Relaxed structures: Pmmn TaNi3(001) on I4/mcm CuAl2(110)

2 cells of TaNi3(001) on 2 of CuAl2(110), with [010] along [1-1-1]; the film is strained by −0.4% and −3.8% in the plane and +1.8% along its normal. The learned potential PET-MAD placed the film on the substrate, for up to three pairs of terminations. DFT then relaxed up to 6 Å on each side of the interface, with the rest of the substrate held and the rest of the film rigid, and the same atoms of each slab alone.

The interface (24 Al, 12 Cu, 36 Ni and 12 Ta atoms), relaxed in r2SCAN+rVV10:
84
Lattice="-2.3956 4.2355 0 -7.1868 -4.2355 0 0 0 38.4" pbc="T T F"
Al -7.19 -2.114 6.875
Al -4.795 2.121 6.875
Cu -8.385 0.002 7.313
Cu -5.988 0 7.31
Cu -3.594 0.002 7.313
Cu -1.197 0 7.31
Al -4.792 -2.116 8.023
Al -2.396 2.119 8.023
Al -7.188 -3.481 9.415
Al -7.188 -0.746 9.414
Al -2.397 -0.746 9.414
Al -4.792 0.754 9.415
Al -4.791 -2.117 10.749
Al -2.395 2.118 10.749
Cu -8.385 0 11.501
Cu -5.989 0 11.501
Cu -3.593 0 11.501
Cu -1.198 0 11.501
Al -7.187 -2.118 12.271
Al -4.791 2.118 12.271
Al -4.812 -0.765 13.634
Al -7.162 0.766 13.633
Al -2.414 0.776 13.571
Al -2.374 3.459 13.57
Al -7.109 -2.106 15.069
Al -4.859 2.106 15.069
Cu -1.194 0.001 15.534
Cu -8.352 -0.03 15.695
Cu -3.618 0.028 15.696
Cu -5.985 0.001 15.863
Al -2.391 2.118 16.756
Al -4.786 -2.118 17.042
Al -7.239 -3.506 17.586
Al -2.332 -0.729 17.587
Al -7.387 -0.803 17.941
Al -4.581 0.803 17.941
Ni -1.805 1.08 19.207
Ni -2.973 3.156 19.207
Ni -5.386 -1.076 19.34
Ni -6.579 1.076 19.34
Ni -7.798 -1.056 20.231
Ni -4.167 1.055 20.23
Ta -6.588 -3.166 20.282
Ta -2.981 -1.07 20.283
Ta -5.982 -0.001 21.63
Ta -2.389 2.117 21.622
Ni -1.191 -0.001 21.74
Ni -4.785 -2.118 21.76
Ni -7.181 -2.122 22.517
Ni -8.388 0.009 22.516
Ni -3.576 -0.011 22.516
Ni -4.784 2.121 22.517
Ni -5.384 -1.059 23.93
Ni -6.58 1.058 23.93
Ni -1.79 1.06 23.925
Ni -2.987 3.174 23.925
Ni -7.779 -1.059 24.675
Ni -4.186 1.058 24.675
Ta -6.58 -3.178 24.844
Ta -2.987 -1.06 24.844
Ta -5.982 -0.001 26.184
Ta -2.389 2.117 26.184
Ni -4.785 -2.117 26.353
Ni -1.191 0.001 26.353
Ni -7.175 -2.125 27.082
Ni -8.382 0.007 27.081
Ni -3.581 -0.007 27.082
Ni -4.789 2.125 27.081
Ni -5.384 -1.052 28.506
Ni -6.576 1.052 28.505
Ni -1.791 1.066 28.506
Ni -2.982 3.17 28.505
Ni -7.778 -1.057 29.194
Ni -4.184 1.06 29.194
Ta -6.578 -3.175 29.429
Ta -2.984 -1.057 29.429
Ta -5.979 -0.001 30.728
Ta -2.386 2.117 30.728
Ni -4.781 -2.118 30.93
Ni -1.188 0 30.93
Ni -7.173 -2.131 31.593
Ni -8.382 0.013 31.593
Ni -3.579 -0.013 31.593
Ni -4.789 2.13 31.593

The strained slab of Pmmn TaNi3(001) alone (36 Ni and 12 Ta atoms), relaxed in r2SCAN+rVV10:
48
Lattice="-2.3956 4.2355 0 -7.1868 -4.2355 0 0 0 25.6" pbc="T T F"
Ni -5.382 -1.059 6.68
Ni -6.581 1.052 6.68
Ni -1.789 1.059 6.68
Ni -2.988 3.17 6.68
Ni -7.778 -1.062 7.298
Ni -4.185 1.056 7.298
Ta -6.581 -3.18 7.595
Ta -2.987 -1.062 7.595
Ta -5.982 -0.003 8.835
Ta -2.389 2.115 8.835
Ni -4.784 -2.121 9.101
Ni -1.191 -0.003 9.101
Ni -7.181 -2.123 9.796
Ni -8.377 -0.001 9.796
Ni -3.587 -0.006 9.796
Ni -4.784 2.117 9.796
Ni -5.388 -1.056 11.217
Ni -6.577 1.05 11.217
Ni -1.795 1.062 11.217
Ni -2.983 3.167 11.217
Ni -7.78 -1.062 11.962
Ni -4.186 1.056 11.962
Ta -6.581 -3.18 12.13
Ta -2.987 -1.063 12.13
Ta -5.983 -0.003 13.47
Ta -2.389 2.115 13.47
Ni -4.785 -2.12 13.64
Ni -1.192 -0.002 13.64
Ni -7.175 -2.128 14.369
Ni -8.383 0.005 14.368
Ni -3.582 -0.01 14.369
Ni -4.789 2.122 14.368
Ni -5.385 -1.055 15.793
Ni -6.576 1.05 15.792
Ni -1.791 1.063 15.793
Ni -2.983 3.167 15.792
Ni -7.778 -1.06 16.48
Ni -4.185 1.058 16.48
Ta -6.578 -3.178 16.715
Ta -2.985 -1.06 16.715
Ta -5.979 -0.003 18.014
Ta -2.386 2.114 18.014
Ni -4.782 -2.12 18.216
Ni -1.188 -0.003 18.216
Ni -7.173 -2.134 18.88
Ni -8.382 0.01 18.879
Ni -3.58 -0.016 18.88
Ni -4.789 2.128 18.879

The interface (24 Al, 12 Cu, 36 Ni and 12 Ta atoms), relaxed in r2SCAN+rVV10:
84
Lattice="-2.3956 4.2355 0 -7.1868 -4.2355 0 0 0 38.4" pbc="T T F"
Al -7.195 -3.487 6.885
Al -7.192 -0.738 6.883
Al -2.401 -0.738 6.883
Al -4.799 0.748 6.885
Al -4.796 -2.114 8.134
Al -2.4 2.121 8.134
Cu -8.388 0.005 9.02
Cu -5.993 0.005 9.022
Cu -3.597 0.005 9.02
Cu -1.202 0.005 9.022
Al -7.192 -2.112 9.723
Al -4.797 2.123 9.723
Al -4.793 -0.767 11.116
Al -7.19 0.781 11.118
Al -2.399 0.781 11.118
Al -2.398 3.469 11.116
Al -7.187 -2.118 12.443
Al -4.791 2.118 12.443
Cu -8.387 -0.007 13.229
Cu -5.988 0.001 13.194
Cu -3.589 0.007 13.229
Cu -1.197 0.001 13.233
Al -4.79 -2.116 13.997
Al -2.394 2.119 14.058
Al -7.202 -0.787 15.316
Al -4.767 0.789 15.314
Al -7.137 -3.496 15.354
Al -2.436 -0.737 15.355
Al -4.779 -2.122 16.718
Al -2.384 2.113 16.77
Cu -5.977 -0.005 17.224
Cu -1.186 -0.005 17.295
Cu -8.355 -0.048 17.72
Cu -3.6 0.041 17.718
Al -7.125 -2.171 17.93
Al -4.83 2.164 17.932
Ni -5.355 -1.092 19.302
Ni -6.586 1.07 19.309
Ni -1.798 1.072 19.346
Ni -2.96 3.146 19.344
Ni -6.587 -3.171 20.076
Ni -2.962 -1.08 20.079
Ta -7.749 -1.005 20.369
Ta -4.196 0.989 20.369
Ta -4.774 -2.126 21.601
Ta -1.18 -0.009 21.593
Ni -2.378 2.109 21.735
Ni -5.972 -0.008 21.832
Ni -7.176 -2.122 22.537
Ni -8.379 0.002 22.541
Ni -3.564 -0.019 22.541
Ni -4.768 2.105 22.537
Ni -1.776 1.047 23.932
Ni -2.979 3.171 23.933
Ni -5.37 -1.073 23.952
Ni -6.573 1.057 23.953
Ni -6.571 -3.185 24.697
Ni -2.977 -1.067 24.697
Ta -7.768 -1.067 24.866
Ta -4.174 1.05 24.866
Ta -4.774 -2.126 26.206
Ta -1.181 -0.008 26.206
Ni -5.972 -0.007 26.375
Ni -2.378 2.111 26.375
Ni -7.174 -2.118 27.103
Ni -8.362 -0.015 27.104
Ni -3.58 0 27.103
Ni -4.769 2.102 27.104
Ni -5.367 -1.073 28.527
Ni -1.774 1.045 28.527
Ni -6.571 1.058 28.528
Ni -2.978 3.176 28.528
Ni -6.569 -3.183 29.215
Ni -2.976 -1.065 29.215
Ta -7.765 -1.065 29.451
Ta -4.172 1.053 29.451
Ta -4.771 -2.126 30.75
Ta -1.177 -0.008 30.75
Ni -5.968 -0.008 30.951
Ni -2.375 2.11 30.951
Ni -7.174 -2.113 31.614
Ni -8.36 -0.021 31.615
Ni -3.58 0.005 31.614
Ni -4.766 2.097 31.615
